Relaxed structures: Fm-3m NaBr(100) on Pnma Ca2SiO4(100)

6 cells of NaBr(100) on 3 of Ca2SiO4(100), with [011] along [01-1]; the film is strained by +2.8% and −4.1% in the plane and +0.5% along its normal. The learned potential PET-MAD placed the film on the substrate, for up to three pairs of terminations. DFT then relaxed up to 6 Å on each side of the interface, with the rest of the substrate held and the rest of the film rigid, and the same atoms of each slab alone.

The interface (42 Br, 48 Ca, 42 Na, 96 O and 24 Si atoms), relaxed in r2SCAN+rVV10:
252
Lattice="5.0723 6.7451 0 -10.1446 6.7451 0 0 0 56" pbc="T T F"
Ca -2.782 5.062 7.056
Ca 2.29 5.062 7.056
Ca -2.782 11.807 7.056
O -3.54 3.062 7.416
O 1.532 3.062 7.416
O -8.616 7.059 7.413
O -3.544 7.059 7.413
O 1.528 7.059 7.413
O -3.54 9.807 7.416
Si -8.037 8.432 8.112
Si -2.964 8.432 8.112
Si 2.108 8.432 8.112
O -1.367 1.685 8.313
O -6.439 8.431 8.313
O -1.367 8.431 8.313
O -6.552 5.06 8.748
O -1.479 5.06 8.748
O 3.593 5.06 8.748
Ca -0.057 0.055 9.185
Ca -0.056 3.319 9.182
Ca -5.129 6.8 9.185
Ca -0.057 6.8 9.185
Ca -5.128 10.064 9.182
Ca -0.056 10.064 9.182
O -8.737 8.431 9.627
O -3.665 8.431 9.627
O 1.408 8.431 9.627
O -3.797 5.059 10.143
O 1.275 5.059 10.143
O -3.797 11.804 10.143
Si -7.254 5.059 10.271
Si -2.182 5.059 10.271
Si 2.891 5.059 10.271
O -1.531 3.753 11.004
O -6.604 6.364 11.006
O -1.532 6.364 11.006
O 3.541 6.364 11.006
O -6.603 10.498 11.004
O -1.531 10.498 11.004
Ca -2.501 1.687 11.575
Ca -7.573 8.432 11.575
Ca -2.501 8.432 11.575
Ca -5.019 5.059 12.273
Ca 0.053 5.059 12.273
Ca -5.019 11.804 12.273
O -4.044 3 12.903
O 1.028 3 12.903
O -9.117 7.117 12.903
O -4.044 7.117 12.903
O 1.028 7.117 12.903
O -4.044 9.745 12.903
Si 0.366 1.686 13.642
Si -4.707 8.431 13.642
Si 0.366 8.431 13.642
O -1.26 1.686 13.684
O -6.332 8.431 13.684
O -1.26 8.431 13.684
O -6.099 5.059 14.286
O -1.026 5.059 14.286
O -6.099 11.804 14.286
Ca -2.536 3.373 14.723
Ca 2.536 3.373 14.723
Ca -7.609 6.745 14.723
Ca -2.536 6.745 14.723
Ca 2.536 6.745 14.723
Ca -2.536 10.118 14.723
O 1.026 1.686 15.16
O -4.046 8.431 15.16
O 1.026 8.431 15.16
Si -5.438 5.059 15.804
O -3.812 5.059 15.762
Si -0.366 5.059 15.804
O 1.26 5.059 15.762
Si -5.438 11.804 15.804
O -3.812 11.804 15.762
O -1.028 3.745 16.543
O -6.1 6.373 16.543
O -1.028 6.373 16.543
O 4.044 6.373 16.543
O -6.1 10.49 16.543
O -1.028 10.49 16.543
Ca -0.053 1.686 17.173
Ca -5.126 8.431 17.173
Ca -0.053 8.431 17.173
Ca -2.59 5.059 17.86
Ca 2.483 5.059 17.86
Ca -2.59 11.804 17.86
O -3.564 3 18.489
O 1.508 3 18.489
O -8.636 7.117 18.489
O -3.564 7.117 18.489
O 1.508 7.117 18.489
O -3.564 9.745 18.489
Si -7.974 8.431 19.229
Si -2.902 8.431 19.229
Si 2.17 8.431 19.229
O -1.276 1.686 19.271
O -6.348 8.431 19.271
O -1.276 8.431 19.271
O -6.582 5.059 19.872
O -1.51 5.059 19.872
O 3.563 5.059 19.872
Ca 0 0 20.31
Ca -5.072 3.373 20.31
Ca 0 3.373 20.31
Ca -5.072 6.745 20.31
Ca 0 6.745 20.31
Ca -5.072 10.118 20.31
O -8.635 8.431 20.747
O -3.563 8.431 20.747
O 1.51 8.431 20.747
O -3.796 5.059 21.349
O 1.276 5.059 21.349
O -3.796 11.804 21.349
Si -7.243 5.059 21.391
Si -2.17 5.059 21.391
Si 2.902 5.059 21.391
O -1.508 3.745 22.13
O -6.581 6.373 22.13
O -1.508 6.373 22.13
O 3.564 6.373 22.13
O -6.581 10.49 22.13
O -1.508 10.49 22.13
Ca -2.483 1.686 22.76
Ca -7.555 8.431 22.76
Ca -2.483 8.431 22.76
Ca -5.029 5.053 23.442
Ca 0.059 5.064 23.433
Ca -5.019 11.823 23.449
O 1.02 2.997 24.044
O -4.056 7.13 24.034
O -4.053 2.985 24.068
O -9.111 7.126 24.071
O 1.032 7.115 24.1
O -4.051 9.756 24.058
Si 0.369 1.693 24.802
Si -4.709 8.438 24.781
Si 0.362 8.428 24.824
O -1.254 1.682 24.875
O -6.332 8.438 24.854
O -1.262 8.43 24.879
O -6.125 5.044 25.419
O -1.048 5.047 25.391
O -6.097 11.879 25.456
Ca 2.55 3.426 25.811
Ca -2.555 6.715 25.84
Ca -2.553 3.395 25.857
Ca -7.617 6.723 25.896
Ca 2.52 6.746 25.937
Ca -2.557 10.142 25.905
O 1.053 1.715 26.318
O -4.042 8.426 26.298
O 1.018 8.443 26.356
Si -0.374 5.039 26.906
O 1.248 5.028 26.869
Si -5.422 5.053 26.928
O -3.803 5.058 26.851
O -3.811 11.811 26.928
Si -5.431 11.835 26.98
O -1.022 3.705 27.613
O -6.043 6.402 27.617
O -1.012 6.378 27.604
O -6.096 10.467 27.609
O 4.093 6.422 27.74
O -0.971 10.463 27.655
Ca -5.292 8.446 28.117
Ca -0.122 1.751 28.189
Ca -0.284 8.384 28.184
Na 2.558 4.873 28.953
Na -7.487 5.046 29.041
Na -2.501 5.24 28.96
Br -2.877 8.412 29.771
Br -7.902 8.018 29.918
Br 1.341 7.138 30.335
Br -0.971 3.111 30.927
Br -4.923 5.286 30.919
Br -5.404 11.06 31.007
Na 4.225 7.025 31.277
Na -5.293 8.157 31.411
Na -3.68 2.917 31.473
Na -1.086 3.256 34.009
Na -4.689 5.382 33.998
Br -1.741 6.001 34.017
Na -5.466 11.055 33.978
Br 1.771 3.708 34.065
Na 1.165 6.451 34.065
Br 4.186 7.136 34.077
Br -5.082 8.208 34.138
Na -2.122 8.805 34.13
Br 0.848 9.295 34.128
Br -2.542 11.607 34.05
Na -8.068 7.649 34.181
Br -1.267 3.163 37.037
Na 1.692 3.725 37.037
Br -4.649 5.412 37.037
Na -1.69 5.974 37.037
Br 1.269 6.536 37.037
Na 4.228 7.098 37.037
Br -8.03 7.66 37.037
Na -5.072 8.222 37.037
Br -2.113 8.784 37.037
Na 0.846 9.346 37.037
Br -5.494 11.032 37.037
Na -2.535 11.595 37.037
Na -1.267 3.163 39.998
Br 1.692 3.725 39.998
Na -4.649 5.412 39.998
Br -1.69 5.974 39.998
Na 1.269 6.536 39.998
Br 4.228 7.098 39.998
Na -8.03 7.66 39.998
Br -5.072 8.222 39.998
Na -2.113 8.784 39.998
Br 0.846 9.346 39.998
Na -5.494 11.032 39.998
Br -2.535 11.595 39.998
Br -1.267 3.163 42.958
Na 1.692 3.725 42.958
Br -4.649 5.412 42.958
Na -1.69 5.974 42.958
Br 1.269 6.536 42.958
Na 4.228 7.098 42.958
Br -8.03 7.66 42.958
Na -5.072 8.222 42.958
Br -2.113 8.784 42.958
Na 0.846 9.346 42.958
Br -5.494 11.032 42.958
Na -2.535 11.595 42.958
Na -1.255 3.169 45.938
Br 1.691 3.727 45.901
Na -4.637 5.418 45.938
Br -1.69 5.975 45.901
Na 1.281 6.542 45.938
Br 4.227 7.099 45.901
Na -8.018 7.666 45.938
Br -5.072 8.223 45.901
Na -2.1 8.79 45.938
Br 0.846 9.348 45.901
Na -5.482 11.039 45.938
Br -2.536 11.596 45.901
Na 1.696 3.727 48.806
Na -1.686 5.975 48.806
Na 4.232 7.1 48.806
Na -5.068 8.224 48.806
Na 0.85 9.348 48.806
Na -2.531 11.596 48.806
Br -1.265 3.164 48.943
Br -4.647 5.412 48.943
Br 1.271 6.536 48.943
Br -8.028 7.66 48.943
Br -2.11 8.785 48.943
Br -5.492 11.033 48.943

The strained slab of Fm-3m NaBr(100) alone (42 Br and 42 Na atoms), relaxed in r2SCAN+rVV10:
84
Lattice="5.0723 6.7451 0 -10.1446 6.7451 0 0 0 32" pbc="T T F"
Br -1.259 3.158 7.061
Br -4.643 5.407 7.061
Br 1.276 6.534 7.056
Br -8.021 7.657 7.061
Br -2.112 8.78 7.064
Br -5.487 11.029 7.061
Na 1.704 3.722 7.196
Na -1.682 5.967 7.194
Na 4.244 7.095 7.205
Na -5.06 8.22 7.213
Na 0.841 9.342 7.201
Na -2.526 11.593 7.19
Na 1.271 6.535 10.05
Na -8.027 7.658 10.049
Na -1.261 3.162 10.052
Br 1.695 3.723 10.097
Na -4.644 5.41 10.05
Br -1.687 5.972 10.093
Br 4.23 7.094 10.098
Br -5.071 8.219 10.099
Na -2.106 8.782 10.054
Br 0.852 9.345 10.095
Na -5.491 11.031 10.052
Br -2.533 11.591 10.095
Br -1.267 3.16 13.038
Na 1.692 3.722 13.038
Br -4.649 5.409 13.038
Na -1.69 5.971 13.038
Br 1.269 6.533 13.038
Na 4.228 7.095 13.038
Br -8.03 7.657 13.038
Na -5.072 8.219 13.038
Br -2.113 8.781 13.038
Na 0.846 9.343 13.038
Br -5.494 11.03 13.038
Na -2.535 11.592 13.038
Na -1.267 3.16 15.999
Br 1.692 3.722 15.999
Na -4.649 5.409 15.999
Br -1.69 5.971 15.999
Na 1.269 6.533 15.999
Br 4.228 7.095 15.999
Na -8.03 7.657 15.999
Br -5.072 8.219 15.999
Na -2.113 8.781 15.999
Br 0.846 9.343 15.999
Na -5.494 11.03 15.999
Br -2.535 11.592 15.999
Br -1.267 3.16 18.959
Na 1.692 3.722 18.959
Br -4.649 5.409 18.959
Na -1.69 5.971 18.959
Br 1.269 6.533 18.959
Na 4.228 7.095 18.959
Br -8.03 7.657 18.959
Na -5.072 8.219 18.959
Br -2.113 8.781 18.959
Na 0.846 9.343 18.959
Br -5.494 11.03 18.959
Na -2.535 11.592 18.959
Na -1.255 3.166 21.939
Br 1.691 3.724 21.902
Na -4.637 5.415 21.939
Br -1.69 5.972 21.902
Na 1.281 6.539 21.939
Br 4.227 7.096 21.902
Na -8.018 7.663 21.939
Br -5.072 8.221 21.902
Na -2.1 8.787 21.939
Br 0.846 9.345 21.902
Na -5.482 11.036 21.939
Br -2.536 11.593 21.902
Na 1.696 3.724 24.807
Na -1.686 5.973 24.807
Na 4.232 7.097 24.807
Na -5.068 8.221 24.807
Na 0.85 9.345 24.807
Na -2.531 11.594 24.807
Br -1.265 3.161 24.944
Br -4.647 5.409 24.944
Br 1.271 6.533 24.944
Br -8.028 7.658 24.944
Br -2.11 8.782 24.944
Br -5.492 11.03 24.944
